Relaxed point defects in Ga4SnSb2Se (I-42m)

Each is one defect in a periodic cell, named by the atoms that it adds and removes. Nearby atoms may have rearranged, and its site needn't be the most stable one. Unless it was free, the lattice is the bulk crystal's, which may come from another functional.

One Sn vacancy (Ga24Sb12Se6Sn5, charge -4), loosely relaxed in r2SCAN+rVV10:
47
Lattice="3.0159 -9.0477 -6.0405 3.0159 9.0477 -6.0405 9.0477 -3.0159 6.0405" pbc="T T T"
Sb 6.026 -3.005 -9.158
Sb 8.91 -0.108 -9.168
Sb 5.945 2.891 -9.173
Ga 10.625 -1.551 -7.679
Ga 4.487 4.587 -7.69
Ga 7.483 -4.537 -7.56
Ga 4.486 -1.544 -7.582
Ga 7.534 1.5 -7.57
Se 6.012 -6.062 -6.068
Sn 9.059 -3.019 -6.107
Se 6.013 -0.019 -6.078
Se 12.028 -0.042 -6.085
Se 5.992 6.002 -6.101
Sn 9.002 2.987 -5.967
Ga 4.275 7.675 -4.953
Ga 13.693 -1.75 -4.936
Ga 7.448 -7.578 -4.567
Ga 4.513 -4.603 -4.585
Ga 10.535 -4.609 -4.594
Ga 7.546 -1.495 -4.595
Ga 4.525 1.52 -4.587
Ga 10.716 1.624 -4.475
Ga 7.647 4.691 -4.457
Sb 12.061 -3.017 -3.106
Sb 2.988 0.018 -3.05
Sb 8.996 -6.08 -3.022
Sb 6.012 -3.032 -3.045
Sb 9.052 0.038 -3.025
Sb 6.06 3.023 -3.024
Sb 11.891 3.322 -2.75
Sb 9.353 5.816 -2.706
Ga 10.51 -7.631 -1.505
Ga 7.505 -4.554 -1.461
Ga 10.529 -1.555 -1.512
Ga 4.444 -1.546 -1.512
Ga 1.334 1.308 -1.353
Ga 7.538 1.507 -1.4
Ga 11.692 5.664 -0.573
Sn 12.049 0.03 -0.06
Sn 12.016 -6.075 -0.01
Se 9.024 -3.05 -0.01
Sn 5.983 -0.069 0.014
Se 9.001 2.994 0.035
Ga 10.491 -4.598 1.532
Ga 10.45 1.505 1.453
Ga 7.439 -1.607 1.566
Sb 9.042 -0.07 3.02

One Sn vacancy (Ga24Sb12Se6Sn5, charge +2), relaxed in r2SCAN+rVV10:
47
Lattice="3.0159 -9.0477 -6.0405 3.0159 9.0477 -6.0405 9.0477 -3.0159 6.0405" pbc="T T T"
Sb 8.861 -0.129 -9.285
Sb 6.136 -2.911 -9.17
Ga 7.54 -4.497 -7.587
Ga 4.627 -1.53 -7.55
Ga 10.419 -1.524 -7.628
Ga 7.589 1.388 -7.55
Ga 4.629 4.494 -7.44
Sn 9.019 3.024 -6.058
Sn 3.045 -2.95 -6.032
Sn 9.007 -3.01 -6.031
Se 6.036 -0.013 -6.044
Sn 3.025 2.996 -6.011
Se 6.025 6.043 -6.014
Se 6.102 -5.969 -5.948
Ga 4.061 7.807 -5.17
Ga 10.501 -4.576 -4.591
Ga 4.538 -4.473 -4.557
Ga 7.484 -1.497 -4.561
Ga 4.567 1.471 -4.562
Ga 7.52 -7.592 -4.478
Ga 10.536 1.497 -4.545
Ga 7.513 4.545 -4.531
Ga 13.187 -1.153 -4.311
Sb 3.087 -6.054 -3.036
Sb 9.037 -6.06 -2.979
Sb 12.049 -3.109 -3.038
Sb 6.053 -3.031 -2.972
Sb 9.05 -0.042 -3.013
Sb 6.051 2.988 -2.989
Sb 3.092 -0.079 -2.939
Ga 1.918 1.851 -1.676
Ga 10.399 4.235 -1.557
Ga 10.568 -1.533 -1.471
Ga 7.58 1.483 -1.475
Ga 10.561 -7.501 -1.417
Ga 7.59 -4.513 -1.441
Ga 4.569 -1.605 -1.365
Se 8.978 -9.035 -0.084
Se 9.089 -3.027 0.03
Sn 6.065 -0.008 0.066
Se 9.048 2.954 0.077
Ga 10.554 -4.474 1.498
Ga 7.625 -1.554 1.478
Ga 10.614 1.507 1.573
Sb 9.149 -6.093 3.045
Sb 6.086 -2.994 3.078
Sb 9.021 -0.008 3.105

One Sn vacancy (Ga24Sb12Se6Sn5, charge -2), loosely relaxed in r2SCAN+rVV10:
47
Lattice="3.0159 -9.0477 -6.0405 3.0159 9.0477 -6.0405 9.0477 -3.0159 6.0405" pbc="T T T"
Sb 8.927 -0.075 -9.197
Sb 5.962 2.917 -9.209
Sb 6.062 -2.968 -9.142
Ga 10.566 -1.558 -7.66
Ga 4.522 -1.514 -7.562
Ga 7.529 1.496 -7.588
Ga 4.501 4.552 -7.613
Ga 7.459 -4.543 -7.506
Sn 9.068 -3.046 -6.076
Se 12.057 -0.071 -6.095
Se 6.019 0.003 -6.057
Se 5.972 -6.086 -6.034
Sn 9.009 3.001 -6.048
Ga 4.198 7.787 -4.965
Ga 13.768 -1.791 -4.946
Ga 7.458 -7.507 -4.556
Ga 4.571 -4.578 -4.554
Ga 10.596 -4.592 -4.572
Ga 7.554 -1.477 -4.612
Ga 4.527 1.515 -4.54
Ga 10.635 1.544 -4.521
Ga 7.543 4.609 -4.537
Sb 12.116 -2.997 -3.116
Sb 9.032 -6.052 -3.015
Sb 6.046 -3.001 -3.035
Sb 9.04 0.036 -3.014
Sb 2.943 0.065 -2.97
Sb 6.044 3.032 -2.995
Sb 9.224 5.891 -2.923
Ga 10.52 -7.625 -1.497
Ga 7.553 -4.516 -1.461
Ga 4.485 -1.51 -1.51
Ga 10.584 -1.508 -1.519
Ga 7.589 1.566 -1.384
Ga 1.081 1.057 -1.069
Ga 11.252 5.224 -0.793
Se 2.974 -2.998 -0.085
Sn 12.066 -6.08 -0.027
Se 9.064 -3.012 -0.016
Sn 6.004 0 0.021
Sn 12.053 0.038 0
Se 9.096 3.037 0.049
Ga 10.562 -4.499 1.502
Ga 7.547 -1.534 1.532
Ga 10.477 1.521 1.538
Sb 8.969 -5.836 3.108
Sb 9.105 -0.115 3.111

One Sn vacancy (Ga24Sb12Se6Sn5, charge -3, atomic moments summing to 0.5 μB), loosely relaxed in r2SCAN+rVV10:
47
Lattice="3.0159 -9.0477 -6.0405 3.0159 9.0477 -6.0405 9.0477 -3.0159 6.0405" pbc="T T T"
Sb 8.917 -0.097 -9.159
Sb 5.944 2.88 -9.202
Sb 5.986 -3.046 -9.144
Ga 4.502 4.565 -7.678
Ga 7.474 -4.553 -7.562
Ga 4.481 -1.535 -7.586
Ga 10.594 -1.541 -7.65
Ga 7.524 1.497 -7.561
Se 5.983 -6.094 -6.11
Sn 9.04 -3.033 -6.096
Se 6.014 -0.022 -6.09
Se 12.008 -0.014 -6.052
Se 6.029 5.986 -6.088
Sn 9.011 3.009 -5.979
Ga 13.576 -1.739 -4.883
Ga 4.328 7.556 -4.839
Ga 7.44 -7.594 -4.59
Ga 4.498 -4.612 -4.619
Ga 10.51 -4.645 -4.61
Ga 7.535 -1.499 -4.596
Ga 4.549 1.528 -4.618
Ga 10.665 1.677 -4.386
Ga 7.637 4.666 -4.442
Sb 6.009 -3.06 -3.061
Sb 12.013 -3.051 -3.104
Sb 3.026 -0.001 -3.101
Sb 8.977 -6.103 -3.028
Sb 9.035 0.03 -3.009
Sb 6.053 3.021 -3.024
Sb 11.951 3.367 -2.678
Sb 9.311 5.868 -2.731
Ga 10.496 -7.644 -1.508
Ga 7.525 -4.545 -1.47
Ga 4.46 -1.559 -1.529
Ga 10.523 -1.555 -1.505
Ga 1.41 1.371 -1.503
Ga 7.544 1.526 -1.401
Sn 12.048 0.025 -0.063
Sn 12.008 -6.081 -0.037
Se 9.031 -3.057 -0.015
Sn 5.981 -0.062 -0.015
Se 9.013 3.014 0.012
Ga 10.431 1.504 1.416
Ga 10.493 -4.615 1.518
Ga 7.428 -1.612 1.523
Sb 9.014 -0.062 2.977
Ga 8.916 -3.21 5.679

One Ga vacancy (Ga23Sb12Se6Sn6, charge -3), relaxed in r2SCAN+rVV10:
47
Lattice="3.0159 -9.0477 -6.0405 3.0159 9.0477 -6.0405 9.0477 -3.0159 6.0405" pbc="T T T"
Sn 6.03 0.003 -11.985
Sb 6.06 -2.961 -9.037
Sb 8.903 0.274 -8.816
Sb 6.303 2.837 -8.782
Ga 10.542 -1.416 -7.638
Ga 4.61 4.496 -7.634
Ga 7.533 -4.545 -7.519
Ga 4.559 -1.472 -7.423
Sn 8.778 2.735 -6.471
Sn 9.061 -2.97 -6.072
Sn 3.049 3.035 -6.069
Se 6.017 6.024 -6.051
Se 6.035 -6.033 -6.021
Sn 3.011 -3.045 -6.008
Se 6.027 0.017 -6.003
Ga 10.465 1.583 -4.752
Ga 7.615 4.427 -4.754
Ga 10.586 -4.492 -4.565
Ga 7.464 -1.475 -4.591
Ga 4.538 1.439 -4.588
Ga 7.49 -7.588 -4.494
Ga 4.454 -4.601 -4.468
Ga 13.678 -1.347 -4.451
Ga 4.69 7.644 -4.465
Sb 9.059 0.011 -3.068
Sb 6.038 3.027 -3.064
Sb 12.002 2.982 -3.054
Sb 9.022 5.975 -3.058
Sb 9.055 -6.001 -3.034
Sb 6.041 -3.032 -3.016
Sb 12.115 -2.992 -3.003
Sb 3.003 -0.006 -2.987
Ga 10.52 -7.544 -1.481
Ga 4.51 -1.556 -1.467
Ga 10.544 -1.505 -1.494
Ga 7.547 1.514 -1.508
Ga 10.574 4.543 -1.467
Ga 7.505 -4.567 -1.405
Ga 1.505 1.516 -1.434
Se 9.055 -9.056 -0.02
Se 9.064 -3.01 0.005
Sn 6.019 0.002 0.013
Se 9.058 3.024 -0.004
Ga 10.525 -4.524 1.499
Ga 7.551 -1.538 1.482
Ga 10.588 1.547 1.478
Sb 9.059 0.012 3.022

One Ga vacancy (Ga23Sb12Se6Sn6, charge -2, atomic moments summing to 0.6 μB), loosely relaxed in r2SCAN+rVV10:
47
Lattice="3.0159 -9.0477 -6.0405 3.0159 9.0477 -6.0405 9.0477 -3.0159 6.0405" pbc="T T T"
Sn 6.005 0.029 -12.027
Sb 6.044 -2.958 -9.016
Sb 6.268 2.819 -8.879
Ga 10.53 -1.439 -7.584
Ga 4.631 4.467 -7.601
Ga 7.543 -4.536 -7.522
Ga 4.554 -1.458 -7.405
Sn 8.828 2.712 -6.441
Sn 3.054 3.01 -6.059
Se 6.04 -6.011 -6.03
Sn 3.001 -3.041 -6.011
Sn 9.039 -2.972 -6.043
Se 6.032 0.016 -6
Se 6.007 6.038 -6.016
Ga 10.502 1.575 -4.719
Ga 7.556 4.41 -4.743
Ga 10.611 -4.474 -4.57
Ga 7.45 -1.463 -4.577
Ga 4.537 1.415 -4.579
Ga 7.522 -7.527 -4.534
Ga 4.469 -4.581 -4.482
Ga 13.634 -1.374 -4.481
Ga 4.603 7.672 -4.442
Sb 9.065 0.009 -3.068
Sb 6.026 3.004 -3.057
Sb 9.009 5.975 -3.106
Sb 9.08 -5.985 -3.048
Sb 6.044 -3.039 -3.001
Sb 12.117 -2.985 -2.993
Sb 2.998 -0.011 -2.977
Sb 12.032 2.97 -3.026
Sb 5.964 -8.747 -2.805
Ga 10.521 -7.547 -1.487
Ga 4.493 -1.569 -1.461
Ga 10.532 -1.513 -1.487
Ga 7.56 1.513 -1.508
Ga 10.565 4.529 -1.48
Ga 7.516 -4.578 -1.412
Ga 1.518 1.532 -1.443
Se 9.049 -9.056 -0.038
Se 9.055 -3.024 0.019
Sn 6.02 -0.007 -0.008
Se 9.061 3.026 -0.001
Ga 10.524 -4.526 1.508
Ga 7.566 -1.525 1.473
Ga 10.602 1.549 1.468
Sb 9.066 0.02 3.021

One interstitial Se atom (Ga24Sb12Se7Sn6, charge -2), relaxed in r2SCAN+rVV10:
49
Lattice="3.0159 -9.0477 -6.0405 3.0159 9.0477 -6.0405 9.0477 -3.0159 6.0405" pbc="T T T"
Sb 6.006 -3.098 -9.077
Ga 10.276 -1.437 -8.124
Ga 7.562 -4.542 -7.508
Ga 7.601 1.318 -7.478
Ga 4.566 4.591 -7.541
Ga 4.537 -1.72 -7.379
Sn 9.133 -2.819 -6.244
Se 6.083 -6.048 -6.093
Sn 3.07 2.997 -6.104
Se 6.035 -0.084 -5.992
Se 11.896 -0.469 -5.219
Ga 4.212 7.36 -4.893
Ga 10.862 -4.123 -4.815
Ga 7.594 4.317 -4.82
Ga 4.623 -4.609 -4.604
Ga 4.548 1.47 -4.57
Ga 7.634 -1.477 -4.542
Ga 10.741 1.407 -4.317
Ga 7.741 -7.651 -4.205
Ga 13.794 -1.47 -4.216
Sb 5.582 -9.055 -3.482
Sb 9.232 -5.58 -3.401
Sb 6.057 3.014 -3.064
Sb 6.054 -2.997 -3.039
Sb 2.98 0.008 -3.029
Sb 12.267 -3.085 -2.851
Sb 9.031 0.023 -2.879
Sb 3.227 -5.949 -2.818
Ga 10.56 -7.322 -1.899
Se 8.341 -8.309 -1.849
Ga 7.62 -4.572 -1.577
Ga 10.585 -1.58 -1.492
Ga 4.497 -1.5 -1.497
Ga 1.509 1.595 -1.483
Ga 10.365 4.641 -1.542
Ga 7.476 1.536 -1.426
Sn 11.884 -11.94 -0.089
Sn 6.299 -6.317 -0.066
Sn 11.967 -6.247 0.036
Se 3.02 -3.051 -0.034
Se 9.093 -3.086 -0.03
Se 9.069 3.041 -0.045
Sn 6 -0.012 0.053
Ga 7.572 -1.603 1.377
Ga 10.557 1.461 1.405
Ga 10.555 -4.563 1.462
Sb 5.906 -3.085 2.77
Sb 9.04 -0.043 2.903
Sb 9.042 -5.909 3.136

One interstitial Se atom (Ga24Sb12Se7Sn6, charge -1, atomic moments summing to 0.6 μB), loosely relaxed in r2SCAN+rVV10:
49
Lattice="3.0159 -9.0477 -6.0405 3.0159 9.0477 -6.0405 9.0477 -3.0159 6.0405" pbc="T T T"
Sb 8.691 -0.017 -9.427
Sb 6.018 -3.036 -9.115
Ga 10.35 -1.509 -8.097
Ga 4.57 4.57 -7.565
Ga 7.529 -4.517 -7.53
Ga 7.57 1.367 -7.488
Ga 4.542 -1.628 -7.449
Sn 9.116 -2.852 -6.236
Se 6.114 -6.071 -6.097
Sn 3.068 3.001 -6.124
Se 6.026 -0.056 -6.024
Se 11.668 -0.529 -5.094
Ga 4.293 7.43 -4.894
Ga 10.755 -4.248 -4.799
Ga 7.557 4.368 -4.797
Ga 4.668 -4.608 -4.619
Ga 7.621 -1.468 -4.575
Ga 4.542 1.482 -4.588
Ga 7.695 -7.633 -4.262
Ga 13.759 -1.46 -4.336
Ga 10.604 1.495 -4.27
Sb 9.228 -5.72 -3.274
Sb 6.025 3.043 -3.073
Sb 6.087 -3.014 -3.046
Sb 3.024 -0.019 -3.043
Sb 3.196 -5.957 -2.898
Sb 12.182 -3.05 -2.929
Sb 8.949 0.04 -2.861
Ga 10.646 -7.417 -1.824
Se 8.441 -8.405 -1.558
Ga 7.624 -4.555 -1.535
Ga 4.532 -1.523 -1.501
Ga 10.548 -1.541 -1.508
Ga 1.554 1.567 -1.516
Ga 10.387 4.609 -1.545
Ga 7.416 1.564 -1.413
Sn 11.908 -11.946 -0.136
Sn 6.222 -6.246 -0.057
Se 3.019 -3.045 -0.062
Se 9.051 3.041 -0.061
Sn 12.049 -6.203 0.013
Se 9.122 -3.085 -0.035
Sn 6.008 -0.034 0.072
Ga 10.59 -4.573 1.448
Ga 7.625 -1.599 1.372
Ga 10.584 1.506 1.37
Sb 5.97 -3.099 2.76
Sb 9.111 -0.036 2.874
Sb 9.064 -5.911 3.118

One interstitial Sb atom (Ga24Sb13Se6Sn6, charge +1), loosely relaxed in r2SCAN+rVV10:
49
Lattice="3.0159 -9.0477 -6.0405 3.0159 9.0477 -6.0405 9.0477 -3.0159 6.0405" pbc="T T T"
Sb 8.915 -0.072 -9.07
Sb 5.984 2.99 -9.102
Sb 6.152 -3.041 -8.819
Ga 4.547 4.622 -7.651
Ga 10.455 -1.596 -7.581
Ga 7.488 1.52 -7.541
Ga 7.573 -4.697 -7.375
Ga 4.658 -1.426 -7.302
Sn 3.031 -3.042 -5.961
Sn 8.977 -3.034 -5.996
Se 6.071 -6.106 -5.931
Se 11.819 -0.176 -5.917
Se 6.046 0.159 -5.932
Ga 7.498 4.611 -4.693
Ga 10.52 -4.559 -4.567
Ga 13.479 -1.551 -4.559
Ga 7.466 -1.468 -4.582
Ga 10.454 1.472 -4.568
Ga 4.415 7.44 -4.617
Ga 7.51 -7.617 -4.467
Ga 4.566 -4.585 -4.526
Ga 4.447 1.595 -4.541
Sb 12.431 -6.643 -3.133
Sb 5.992 3.113 -3.13
Sb 6.081 -3.059 -3.005
Sb 12.091 -3.123 -2.968
Sb 3.067 -0.023 -3.008
Sb 8.991 -0.033 -3.026
Sb 9.09 -6.177 -2.916
Ga 10.51 4.675 -1.788
Ga 7.482 1.592 -1.661
Ga 10.502 -1.58 -1.564
Ga 7.636 -4.512 -1.457
Ga 4.603 -1.525 -1.482
Ga 1.685 1.327 -1.256
Ga 10.398 -7.778 -1.121
Se 8.915 3.278 -0.473
Sn 12.128 -0.051 -0.233
Sn 6.019 -6.012 -0.053
Se 2.974 -2.976 -0.087
Sn 6.052 0.135 -0.055
Se 9.077 -2.966 0.012
Sn 11.942 5.954 -0.02
Ga 10.476 1.685 0.721
Ga 7.613 -1.344 1.391
Ga 10.545 -4.464 1.461
Sb 5.982 -2.854 2.809
Sb 9.002 -6.008 2.904
Sb 8.969 -0.301 3.429

One interstitial Sb atom (Ga24Sb13Se6Sn6, charge +3), relaxed in r2SCAN+rVV10:
49
Lattice="3.0159 -9.0477 -6.0405 3.0159 9.0477 -6.0405 9.0477 -3.0159 6.0405" pbc="T T T"
Sb 9.014 0.001 -9.077
Sb 6.115 -2.962 -9.021
Ga 10.535 -1.521 -7.589
Ga 7.538 1.543 -7.559
Ga 4.562 4.591 -7.604
Ga 7.486 -4.634 -7.482
Ga 4.704 -1.318 -7.343
Sn 3.173 2.9 -6.188
Se 6.023 -6.108 -6.076
Sn 8.888 -2.923 -6.135
Se 6.009 6.012 -6.071
Sn 3.001 -3.053 -5.986
Sn 9.042 3.012 -6.037
Se 11.939 -0.152 -5.945
Se 6.138 0.106 -5.933
Ga 10.42 -4.45 -4.728
Ga 4.56 7.569 -4.669
Ga 7.504 -7.621 -4.639
Ga 4.596 -4.636 -4.613
Ga 13.591 -1.558 -4.593
Ga 10.534 1.473 -4.565
Ga 7.509 4.559 -4.614
Ga 7.504 -1.482 -4.502
Ga 4.565 1.505 -4.518
Sb 2.993 -6.041 -3.063
Sb 3.026 -0.04 -3.062
Sb 8.978 -6.116 -2.998
Sb 6.013 -3.072 -3.046
Sb 12.038 -2.985 -2.976
Sb 9.04 0.001 -3.003
Sb 6.031 3.066 -3.033
Sb 12.09 -6.062 -2.933
Ga 10.487 4.476 -1.559
Ga 7.539 -4.51 -1.457
Ga 4.472 -1.6 -1.52
Ga 1.554 1.444 -1.49
Ga 7.521 1.533 -1.533
Ga 10.451 -1.524 -1.441
Ga 10.354 -7.772 -1.326
Sn 6 -0.026 -0.113
Se 9.003 3.003 -0.101
Sn 12.008 5.978 -0.086
Se 9.017 -3.008 -0.018
Ga 10.705 1.366 1.344
Ga 10.479 -4.462 1.434
Ga 7.485 -1.523 1.392
Sb 9.028 -6.036 2.966
Sb 6.005 -3.016 2.981
Sb 9.024 -0.09 3.038

One interstitial Sb atom (Ga24Sb13Se6Sn6, charge -1), relaxed in r2SCAN+rVV10:
49
Lattice="3.0159 -9.0477 -6.0405 3.0159 9.0477 -6.0405 9.0477 -3.0159 6.0405" pbc="T T T"
Sb 5.973 -3.187 -9.329
Ga 4.438 -1.52 -8.074
Ga 7.709 1.612 -7.779
Ga 10.591 -1.48 -7.555
Ga 7.387 -4.415 -7.519
Ga 4.643 4.478 -7.544
Sb 5.455 0.638 -7.036
Sn 3.133 -2.835 -6.206
Sn 8.868 -2.839 -6.116
Se 6.053 -6.002 -6.046
Sn 3.28 2.781 -6.04
Sn 9.052 2.892 -5.971
Sn 15.008 -3.036 -5.944
Ga 10.314 -4.525 -4.816
Se 5.659 -0.515 -4.755
Ga 4.663 -4.322 -4.709
Ga 7.606 -7.524 -4.634
Ga 7.542 4.506 -4.57
Ga 4.557 7.472 -4.596
Ga 13.507 -1.443 -4.549
Ga 10.64 1.421 -4.531
Ga 7.772 -1.535 -4.171
Ga 4.484 1.58 -4.036
Sb 11.806 -3.034 -3.314
Sb 3.137 -5.871 -3.234
Sb 6.123 -9.078 -3.15
Sb 9.069 -6.033 -3.028
Sb 6.145 -3.152 -2.84
Sb 2.863 0.002 -2.76
Sb 9.272 0.04 -2.773
Sb 6.096 3.17 -2.82
Ga 10.626 -7.505 -1.489
Ga 4.554 -1.554 -1.465
Ga 7.624 1.562 -1.451
Ga 10.568 4.49 -1.488
Ga 10.663 -1.694 -1.36
Ga 7.619 -4.661 -1.316
Ga 1.381 1.576 -1.332
Se 9.08 -9.029 -0.062
Se 3.075 -3.047 -0.002
Sn 6.103 -0.011 -0.043
Se 9.01 3.071 -0.006
Se 9.064 -3.061 0.081
Ga 10.521 1.355 1.144
Ga 10.643 -4.503 1.495
Ga 7.577 -1.51 1.512
Sb 9.113 -6.061 3.032
Sb 6.054 -3.04 3.018
Sb 9.095 0.033 3

One interstitial Sb atom (Ga24Sb13Se6Sn6, charge -3), relaxed in r2SCAN+rVV10:
49
Lattice="3.0159 -9.0477 -6.0405 3.0159 9.0477 -6.0405 9.0477 -3.0159 6.0405" pbc="T T T"
Sb 5.873 -2.908 -9.223
Sb 8.804 -0.985 -8.546
Ga 7.413 -4.325 -7.635
Ga 7.877 1.29 -7.584
Ga 4.644 4.529 -7.626
Ga 4.485 -1.431 -7.519
Ga 11.686 -2.217 -6.475
Se 5.995 -5.83 -6.26
Sn 3.14 -8.752 -6.085
Sn 9.025 -2.896 -6.132
Se 6.036 0.072 -6.043
Ga 7.359 4.312 -4.905
Ga 4.522 7.552 -4.759
Ga 4.518 -4.538 -4.659
Ga 10.356 -4.635 -4.59
Ga 7.5 -1.425 -4.615
Ga 4.486 1.523 -4.618
Ga 6.696 -7.786 -4.538
Ga 13.673 -1.438 -4.416
Ga 10.597 1.676 -4.29
Sb 8.815 -6.275 -3.182
Sb 6.035 -3.011 -3.091
Sb 12.033 -3.039 -3.115
Sb 2.978 0.03 -3.067
Sb 5.931 3.112 -3.072
Sb 8.962 0.072 -2.979
Sb 3.264 -6.113 -2.939
Sb 8.575 -9.839 -2.732
Sb 12.026 3.211 -2.744
Ga 7.639 -4.531 -1.617
Ga 4.566 -1.458 -1.559
Ga 10.627 -1.448 -1.607
Ga 1.547 1.738 -1.646
Ga 10.435 -7.483 -1.485
Ga 7.416 1.604 -1.477
Ga 10.364 4.905 -1.327
Se 9.219 -3.049 -0.217
Sn 6.213 -6.09 -0.064
Se 3.052 -3.009 -0.137
Sn 12.095 0.078 -0.076
Sn 12.013 -5.999 -0.017
Se 8.968 3.059 -0.027
Sn 5.811 0.183 0.066
Se 9.265 -8.74 0.527
Ga 7.593 -1.543 1.016
Ga 10.43 1.516 1.372
Ga 10.471 -4.54 1.498
Sb 6.217 -3.364 2.393
Sb 8.875 0.018 2.898

One interstitial Sb atom (Ga24Sb13Se6Sn6, charge +2, atomic moments summing to 0.6 μB), relaxed in r2SCAN+rVV10:
49
Lattice="3.0159 -9.0477 -6.0405 3.0159 9.0477 -6.0405 9.0477 -3.0159 6.0405" pbc="T T T"
Sb 8.996 -0.02 -9.081
Sb 5.987 2.985 -9.094
Sb 6.097 -2.973 -8.982
Ga 10.507 -1.564 -7.592
Ga 7.534 1.54 -7.556
Ga 4.548 4.598 -7.612
Ga 7.472 -4.652 -7.47
Ga 4.676 -1.36 -7.29
Sn 3.143 2.924 -6.189
Sn 8.914 -2.991 -6.113
Se 6.033 -6.112 -6.019
Sn 3.019 -3.061 -5.982
Se 11.889 -0.205 -5.925
Se 6.151 0.124 -5.932
Ga 10.462 -4.502 -4.69
Ga 4.518 7.54 -4.661
Ga 7.528 -7.614 -4.585
Ga 4.571 -4.635 -4.574
Ga 13.547 -1.59 -4.569
Ga 10.516 1.455 -4.571
Ga 7.496 4.583 -4.642
Ga 7.512 -1.504 -4.533
Ga 4.554 1.518 -4.536
Sb 6.009 3.09 -3.067
Sb 12.106 -6.152 -3.021
Sb 6.028 -3.067 -3.038
Sb 3.035 -0.023 -3.05
Sb 9.017 -0.015 -3.019
Sb 8.995 -6.13 -2.927
Sb 12.036 -3.027 -2.939
Ga 10.492 4.509 -1.66
Ga 7.523 1.571 -1.596
Ga 4.519 -1.557 -1.519
Ga 10.455 -1.518 -1.459
Ga 7.552 -4.483 -1.433
Ga 1.58 1.424 -1.427
Ga 10.385 -7.787 -1.227
Se 9.023 3.055 -0.253
Se 2.994 -3.007 -0.064
Sn 6.031 0.044 -0.111
Sn 11.976 5.963 -0.087
Sn 6.024 -6.028 -0.004
Se 9.037 -2.985 0.011
Ga 10.657 1.445 1.266
Ga 10.516 -4.471 1.436
Ga 7.519 -1.447 1.391
Sb 9.032 -6.035 2.927
Sb 6.009 -2.965 2.916
Sb 9.051 -0.099 3.108

One interstitial Sb atom (Ga24Sb13Se6Sn6, charge -2, atomic moments summing to 0.5 μB), loosely relaxed in r2SCAN+rVV10:
49
Lattice="3.0159 -9.0477 -6.0405 3.0159 9.0477 -6.0405 9.0477 -3.0159 6.0405" pbc="T T T"
Sb 5.857 -2.947 -9.177
Sb 8.895 -0.975 -8.584
Ga 7.395 -4.376 -7.596
Ga 7.881 1.262 -7.558
Ga 4.649 4.523 -7.601
Ga 4.479 -1.401 -7.529
Ga 11.725 -2.14 -6.461
Se 5.971 -5.902 -6.229
Sn 9.01 -2.877 -6.163
Sn 3.069 -8.776 -6.054
Se 6.021 0.091 -6.066
Ga 7.348 4.335 -4.859
Ga 4.529 -4.539 -4.662
Ga 4.453 7.505 -4.727
Ga 10.332 -4.598 -4.596
Ga 7.49 -1.409 -4.625
Ga 4.466 1.538 -4.612
Ga 6.74 -7.84 -4.524
Ga 13.678 -1.366 -4.382
Ga 10.573 1.706 -4.297
Sb 8.785 -6.268 -3.187
Sb 6.035 -2.997 -3.103
Sb 12.02 -3.007 -3.144
Sb 2.978 0.028 -3.064
Sb 5.917 3.1 -3.052
Sb 8.945 0.084 -2.992
Sb 3.293 -6.094 -2.908
Sb 8.664 -9.806 -2.764
Sb 12.076 3.187 -2.781
Ga 7.614 -4.521 -1.618
Ga 4.544 -1.478 -1.555
Ga 10.605 -1.438 -1.626
Ga 1.512 1.69 -1.634
Ga 10.453 -7.451 -1.501
Ga 7.416 1.606 -1.465
Ga 10.425 4.805 -1.377
Se 9.248 -3.083 -0.243
Sn 6.183 -6.071 -0.062
Se 3.016 -2.994 -0.104
Sn 12.067 0.08 -0.085
Se 8.956 3.107 -0.053
Sn 12.039 -5.993 -0.026
Sn 5.829 0.127 0.066
Se 9.266 -8.687 0.507
Ga 7.631 -1.594 0.992
Ga 10.421 1.536 1.365
Ga 10.505 -4.537 1.48
Sb 6.23 -3.368 2.42
Sb 8.882 0.006 2.888

One interstitial Sn atom (Ga24Sb12Se6Sn7, charge +2), relaxed in r2SCAN+rVV10:
49
Lattice="3.0159 -9.0477 -6.0405 3.0159 9.0477 -6.0405 9.0477 -3.0159 6.0405" pbc="T T T"
Sb 6.093 -3.001 -9.059
Ga 10.533 -1.512 -7.596
Ga 7.545 1.536 -7.556
Ga 4.57 4.576 -7.596
Ga 7.475 -4.627 -7.505
Ga 4.666 -1.375 -7.353
Sn 8.878 -2.918 -6.167
Sn 3.164 2.893 -6.193
Se 6.012 -6.088 -6.075
Se 6.018 6.01 -6.066
Sn 3 -3.043 -5.974
Se 11.95 -0.131 -5.968
Se 6.124 0.093 -5.968
Sn 9.045 3.016 -6.038
Ga 10.383 -4.395 -4.693
Ga 7.506 -7.588 -4.64
Ga 4.585 -4.602 -4.595
Ga 13.582 -1.536 -4.591
Ga 10.54 1.474 -4.567
Ga 7.502 4.54 -4.598
Ga 4.557 7.541 -4.639
Ga 7.505 -1.474 -4.533
Ga 4.563 1.489 -4.539
Sb 6.007 -9.038 -3.055
Sb 3.011 -6.04 -3.06
Sb 12.038 3.006 -3.051
Sb 8.975 -6.09 -3.018
Sn 12.066 -6.049 -2.999
Sb 6.031 -3.053 -3.039
Sb 12.042 -2.978 -3.002
Sb 3.024 -0.032 -3.047
Sb 9.042 -0.006 -3.011
Sb 6.023 3.039 -3.025
Sb 9.019 6.014 -3.045
Ga 7.545 -4.501 -1.455
Ga 4.483 -1.587 -1.515
Ga 10.467 -1.537 -1.457
Ga 1.536 1.452 -1.49
Ga 7.527 1.515 -1.52
Ga 10.491 4.475 -1.521
Ga 10.4 -7.727 -1.335
Sn 6.004 -0.031 -0.083
Se 9.001 2.99 -0.074
Sn 12.022 5.979 -0.055
Se 9.031 -3.018 -0.005
Ga 7.489 -1.543 1.414
Ga 10.712 1.338 1.354
Ga 10.494 -4.484 1.464
Sb 9.029 -0.092 3.012
